Relaxed surfaces of KNdS2 (R-3m)

Miller indices refer to the conventional cell with roughly a = 4.2 Å, c = 21.8 Å. A slab's termination, or an adsorbate's site, needn't be the most stable one. Unless it was free, the lattice is the bulk crystal's, which may come from another functional.

A (10-14) slab (5 K, 5 Nd and 10 S atoms), relaxed in r2SCAN+rVV10:
20
Lattice="4.1707 0 0 0 8.7337 0 0 0 27.9256" pbc="T T F"
K 2.085 2.749 7.786
S 0 5.207 7.8
S 0 0.277 8.087
Nd 2.085 7.02 8.122
S 2.085 7.179 10.847
Nd 0 0.435 10.919
K 0 4.736 10.953
S 2.085 2.349 11.094
S 0 0.433 13.787
Nd 2.085 2.375 13.963
K 2.085 6.742 13.963
S 0 4.318 14.139
S 2.085 2.401 16.832
K 0 0.014 16.973
Nd 0 4.316 17.007
S 2.085 6.306 17.079
S 0 4.473 19.839
Nd 2.085 6.464 19.804
K 2.085 2.002 20.14
S 0 8.277 20.125

A (10-17) slab (14 K, 14 Nd and 28 S atoms), relaxed in r2SCAN+rVV10:
56
Lattice="8.3415 0 0 -2.0854 11.1407 0 0 0 32.0954" pbc="T T F"
K 6.255 10.772 7.771
S -0.035 8.726 8.614
S 4.206 8.724 8.615
Nd 6.258 6.846 9.238
Nd 2.083 6.9 9.16
S 0.018 5.013 9.353
S 4.151 5.036 9.373
K 2.12 2.794 10.119
K 6.218 2.792 10.114
S -0.002 0.486 10.84
S 4.172 0.485 10.941
Nd 0.016 9.727 11.258
Nd 4.154 9.724 11.26
S 2.083 7.79 11.744
S 6.258 7.798 11.793
K 0.008 5.468 12.541
K 4.163 5.473 12.544
S 2.084 3.19 13.308
S 6.257 3.193 13.301
Nd -0.001 1.278 13.651
Nd 4.171 1.268 13.668
S -0.01 10.498 14.022
S 4.18 10.496 14.026
K 2.083 8.219 14.889
K 6.259 8.221 14.9
S 0.003 5.919 15.707
S 4.168 5.914 15.682
Nd 6.254 3.996 16.044
Nd 2.087 3.991 16.051
S -0.003 2.067 16.389
S 4.174 2.072 16.413
K -0.003 10.906 17.195
K 4.173 10.908 17.206
S 2.076 8.631 18.07
S 6.266 8.629 18.074
Nd 0.001 6.708 18.445
Nd 4.17 6.719 18.427
S 2.085 4.793 18.794
S 6.257 4.797 18.787
K -0.008 2.519 19.554
K 4.179 2.513 19.552
S 2.083 0.188 20.303
S 6.259 0.196 20.351
Nd 2.102 9.404 20.836
Nd 6.24 9.4 20.837
S 4.169 7.502 21.154
S 0.002 7.5 21.255
K 2.123 5.195 21.981
K 6.221 5.192 21.977
S -0.018 2.973 22.743
S 4.19 2.951 22.723
Nd 2.083 1.14 22.857
Nd 6.258 1.086 22.935
S 2.05 10.403 23.481
S 6.291 10.401 23.481
K 0.001 8.355 24.325

A (0001) slab (4 K, 4 Nd and 8 S atoms), relaxed in r2SCAN+rVV10:
16
Lattice="4.1707 0 0 0 7.2239 0 0 0 30.1319" pbc="T T F"
K 0 0.038 8.096
S 2.085 6.047 9.842
S 0 2.38 9.912
Nd 0 4.788 11.374
Nd 2.085 1.221 11.458
S 2.085 3.64 12.943
S 0 7.187 12.964
K 0 2.413 15.069
K 2.085 6.014 15.063
S 2.085 1.24 17.168
S 0 4.788 17.189
Nd 0 7.207 18.674
Nd 2.085 3.64 18.758
S 2.085 6.048 20.22
S 0 2.381 20.29
K 2.085 1.166 22.036
